Relaxed crystal structures

Mn4Pt5Ga2 (P4mm), relaxed in r2SCAN:
{"group": "P4mm", "cell": {"a": 4.043, "c": 10.465}, "sites": [["Pt", "1a", 0, 0, 0], ["Mn", "2c", 0.5, 0, 0.1653], ["Pt", "1a", 0, 0, 0.3364], ["Pt", "1b", 0.5, 0.5, 0.3369], ["Mn", "2c", 0.5, 0, 0.5113], ["Pt", "1a", 0, 0, 0.6813], ["Pt", "1b", 0.5, 0.5, 0.6962], ["Ga", "2c", 0.5, 0, 0.8571]]}

Mn6Pt7Ga2 (I4mm), relaxed in r2SCAN:
{"group": "I4mm", "cell": {"a": 4.043, "c": 28.15}, "sites": [["Pt", "2a", 0, 0, 0], ["Mn", "4b", 0, 0.5, 0.0614], ["Pt", "2a", 0, 0, 0.125], ["Pt", "2a", 0, 0, 0.625], ["Mn", "4b", 0, 0.5, 0.1897], ["Pt", "2a", 0, 0, 0.2541], ["Pt", "2a", 0, 0, 0.754], ["Mn", "4b", 0, 0.5, 0.3186], ["Pt", "2a", 0, 0, 0.3875], ["Pt", "2a", 0, 0, 0.8816], ["Ga", "4b", 0, 0.5, 0.447]]}

Mn8Ir2Pt7Ga2 (I4mm), relaxed in r2SCAN:
{"group": "I4mm", "cell": {"a": 4.049, "c": 34.826}, "sites": [["Ir", "2a", 0, 0, 0], ["Mn", "4b", 0, 0.5, 0.0476], ["Pt", "2a", 0, 0, 0.0991], ["Pt", "2a", 0, 0, 0.5994], ["Mn", "4b", 0, 0.5, 0.1514], ["Pt", "2a", 0, 0, 0.2034], ["Pt", "2a", 0, 0, 0.7033], ["Mn", "4b", 0, 0.5, 0.2554], ["Pt", "2a", 0, 0, 0.3073], ["Pt", "2a", 0, 0, 0.807], ["Mn", "4b", 0, 0.5, 0.3596], ["Ir", "2a", 0, 0, 0.4117], ["Pt", "2a", 0, 0, 0.9104], ["Ga", "4b", 0, 0.5, 0.4591]]}

Mn8Ir2Pt7Ga2 (I4mm), relaxed in r2SCAN:
{"group": "I4mm", "cell": {"a": 4.001, "c": 35.584}, "sites": [["Pt", "2a", 0, 0, 0], ["Mn", "4b", 0, 0.5, 0.0493], ["Pt", "2a", 0, 0, 0.0997], ["Pt", "2a", 0, 0, 0.6], ["Mn", "4b", 0, 0.5, 0.1528], ["Ir", "2a", 0, 0, 0.2019], ["Ir", "2a", 0, 0, 0.7019], ["Mn", "4b", 0, 0.5, 0.2512], ["Pt", "2a", 0, 0, 0.3038], ["Pt", "2a", 0, 0, 0.8035], ["Mn", "4b", 0, 0.5, 0.3549], ["Pt", "2a", 0, 0, 0.4099], ["Pt", "2a", 0, 0, 0.9059], ["Ga", "4b", 0, 0.5, 0.4577]]}

Mn8Ir9Ga2 (P4mm), relaxed in r2SCAN:
{"group": "P4mm", "cell": {"a": 3.945, "c": 17.316}, "sites": [["Ir", "1a", 0, 0, 0], ["Mn", "2c", 0.5, 0, 0.0997], ["Ir", "1a", 0, 0, 0.2017], ["Ir", "1b", 0.5, 0.5, 0.2032], ["Mn", "2c", 0.5, 0, 0.3043], ["Ir", "1a", 0, 0, 0.407], ["Ir", "1b", 0.5, 0.5, 0.4064], ["Mn", "2c", 0.5, 0, 0.5091], ["Ir", "1a", 0, 0, 0.6115], ["Ir", "1b", 0.5, 0.5, 0.6114], ["Mn", "2c", 0.5, 0, 0.7139], ["Ir", "1a", 0, 0, 0.8155], ["Ir", "1b", 0.5, 0.5, 0.8139], ["Ga", "2c", 0.5, 0, 0.9139]]}

Mn6Pt9Ga4 (P4/mmm), relaxed in r2SCAN:
{"group": "P4/mmm", "cell": {"a": 4.033, "c": 17.717}, "sites": [["Pt", "1a", 0, 0, 0], ["Ga", "4i", 0, 0.5, 0.0895], ["Pt", "2h", 0.5, 0.5, 0.1829], ["Pt", "2g", 0, 0, 0.195], ["Mn", "4i", 0, 0.5, 0.2945], ["Pt", "2g", 0, 0, 0.3976], ["Pt", "2h", 0.5, 0.5, 0.3972], ["Mn", "2e", 0, 0.5, 0.5]]}

Mn6Pt9Zn2Ga2 (P4mm), relaxed in r2SCAN:
{"group": "P4mm", "cell": {"a": 4.031, "c": 17.585}, "sites": [["Pt", "1a", 0, 0, 0], ["Zn", "2c", 0.5, 0, 0.0925], ["Pt", "1b", 0.5, 0.5, 0.1912], ["Pt", "1a", 0, 0, 0.1898], ["Mn", "2c", 0.5, 0, 0.2932], ["Pt", "1a", 0, 0, 0.3973], ["Pt", "1b", 0.5, 0.5, 0.3974], ["Mn", "2c", 0.5, 0, 0.5004], ["Pt", "1a", 0, 0, 0.604], ["Pt", "1b", 0.5, 0.5, 0.604], ["Mn", "2c", 0.5, 0, 0.7074], ["Pt", "1a", 0, 0, 0.8074], ["Pt", "1b", 0.5, 0.5, 0.8197], ["Ga", "2c", 0.5, 0, 0.9143]]}

Mn6Pt9Cu2Ga2 (P4mm), relaxed in r2SCAN:
{"group": "P4mm", "cell": {"a": 4.018, "c": 17.467}, "sites": [["Pt", "1a", 0, 0, 0], ["Cu", "2c", 0.5, 0, 0.0889], ["Pt", "1b", 0.5, 0.5, 0.1872], ["Pt", "1a", 0, 0, 0.185], ["Mn", "2c", 0.5, 0, 0.2875], ["Pt", "1a", 0, 0, 0.3935], ["Pt", "1b", 0.5, 0.5, 0.3938], ["Mn", "2c", 0.5, 0, 0.4974], ["Pt", "1a", 0, 0, 0.6021], ["Pt", "1b", 0.5, 0.5, 0.6026], ["Mn", "2c", 0.5, 0, 0.7067], ["Pt", "1a", 0, 0, 0.808], ["Pt", "1b", 0.5, 0.5, 0.819], ["Ga", "2c", 0.5, 0, 0.9157]]}

Mn6Pt9Ga4 (P-4m2), relaxed in r2SCAN:
{"group": "P-4m2", "cell": {"a": 4.037, "c": 17.686}, "sites": [["Pt", "1a", 0, 0, 0], ["Mn", "2g", 0, 0.5, 0.0895], ["Ga", "2g", 0, 0.5, 0.9082], ["Pt", "2e", 0, 0, 0.1945], ["Pt", "2f", 0.5, 0.5, 0.1901], ["Ga", "2g", 0, 0.5, 0.2939], ["Mn", "2g", 0, 0.5, 0.7042], ["Pt", "2e", 0, 0, 0.3965], ["Pt", "2f", 0.5, 0.5, 0.3962], ["Mn", "2g", 0, 0.5, 0.4994]]}

Mn6Pt9Ga4 (C2/m), relaxed in r2SCAN:
{"group": "C2/m", "cell": {"a": 8.12, "b": 4.082, "c": 17.662, "beta": 98.79}, "sites": [["Mn", "4i", 0.0576, 0, 0.6407], ["Mn", "4i", 0.1236, 0, 0.15], ["Mn", "4i", 0.2916, 0, 0.9497], ["Pt", "2a", 0, 0, 0], ["Pt", "4i", 0.1676, 0, 0.7972], ["Pt", "4i", 0.2374, 0, 0.3014], ["Pt", "4i", 0.3583, 0, 0.5955], ["Pt", "4i", 0.4172, 0, 0.1017], ["Ga", "4i", 0.3305, 0, 0.4533], ["Ga", "4i", 0.4654, 0, 0.7468]]}

Mn6Pt9Ga4 (C2/m), relaxed in r2SCAN:
{"group": "C2/m", "cell": {"a": 8.19, "b": 4.029, "c": 17.734, "beta": 98.99}, "sites": [["Ga", "4i", 0.051, 0, 0.6464], ["Mn", "4i", 0.1275, 0, 0.1521], ["Mn", "4i", 0.2911, 0, 0.9492], ["Pt", "2a", 0, 0, 0], ["Pt", "4i", 0.1641, 0, 0.7981], ["Pt", "4i", 0.2541, 0, 0.3049], ["Pt", "4i", 0.364, 0, 0.5971], ["Pt", "4i", 0.4172, 0, 0.1006], ["Ga", "4i", 0.3328, 0, 0.4557], ["Mn", "4i", 0.4566, 0, 0.7503]]}
